Relaxed point defects in BiIn2Te3 (Immm)

Each is one defect in a periodic cell, named by the atoms that it adds and removes. Nearby atoms may have rearranged, and its site needn't be the most stable one. Unless it was free, the lattice is the bulk crystal's, which may come from another functional.

One interstitial C atom (Bi12CIn24Te36), relaxed in r2SCAN+rVV10 with the lattice free:
73
Lattice="0 -12.6469 0.0911 -13.2606 18.9704 -0.1367 26.5212 -56.811 -13.1093" pbc="T T T"
Te 22.163 -53.552 -13.115
Te 26.462 -66.199 -13.024
Bi 22.398 -62.931 -12.999
Bi 26.227 -62.931 -12.998
C 11.052 -43.431 -11.887
In 11.052 -41.239 -11.191
Te 11.052 -38.077 -11.059
In 11.052 -35.022 -11.065
In 15.448 -47.296 -10.964
In 19.891 -47.314 -10.985
Te 15.378 -44.147 -10.951
In 15.473 -40.991 -11.03
Te 19.878 -56.804 -10.904
In 19.917 -53.62 -10.918
Te 15.486 -50.48 -10.949
Te 19.986 -50.47 -10.905
Te 11.052 -32.073 -10.322
Te 8.907 -28.503 -8.935
In 8.837 -25.281 -8.867
In 17.65 -44.191 -8.771
Te 13.198 -41.15 -8.844
Te 17.669 -41.033 -8.77
In 13.267 -37.928 -8.775
In 17.715 -50.514 -8.725
Te 17.695 -47.356 -8.724
Te 8.81 -34.771 -8.747
Te 13.294 -34.771 -8.747
In 8.661 -31.549 -8.638
In 13.443 -44.196 -8.547
Te 2.248 -18.948 -6.674
Bi 2.236 -15.804 -6.671
Bi 6.628 -28.425 -6.604
Bi 11.052 -28.44 -6.584
Te 6.595 -25.272 -6.629
Te 11.052 -25.282 -6.601
Bi 2.216 -22.102 -6.649
Bi 6.607 -22.128 -6.626
Te 6.564 -18.946 -6.578
Bi 11.052 -34.756 -6.511
Te 11.052 -31.602 -6.489
Te 2.279 -25.269 -6.532
In 0.032 -18.937 -4.452
Te -0.007 -9.444 -4.477
In -4.432 0.038 -4.499
In 8.812 -25.26 -4.406
Te 4.381 -22.088 -4.385
Te 8.812 -22.103 -4.384
Te 0.031 -15.779 -4.43
Te 4.463 -15.765 -4.431
In 0.015 -12.609 -4.408
Te 8.851 -28.414 -4.34
In 4.477 -25.241 -4.299
In 4.366 -18.918 -4.345
Te -2.209 -6.255 -2.355
Te -6.626 -6.25 -2.292
In -6.688 -3.132 -2.267
In -2.209 -3.084 -2.299
Te -6.652 0.053 -2.271
In -6.581 3.254 -2.266
Te 2.209 -18.897 -2.201
In 2.27 -15.779 -2.176
Te -2.209 -12.582 -2.193
Te 2.235 -12.594 -2.179
In -2.209 -9.42 -2.208
In 2.164 -9.393 -2.175
Te -4.482 -3.045 -0.112
Te 0.065 -3.045 -0.112
Bi -8.883 0.028 -0.056
Te -8.815 3.193 -0.055
Bi -8.795 6.351 -0.101
Te -8.863 9.517 -0.1
Bi -4.431 0.093 -0.039
Bi 0.014 -12.554 0.052
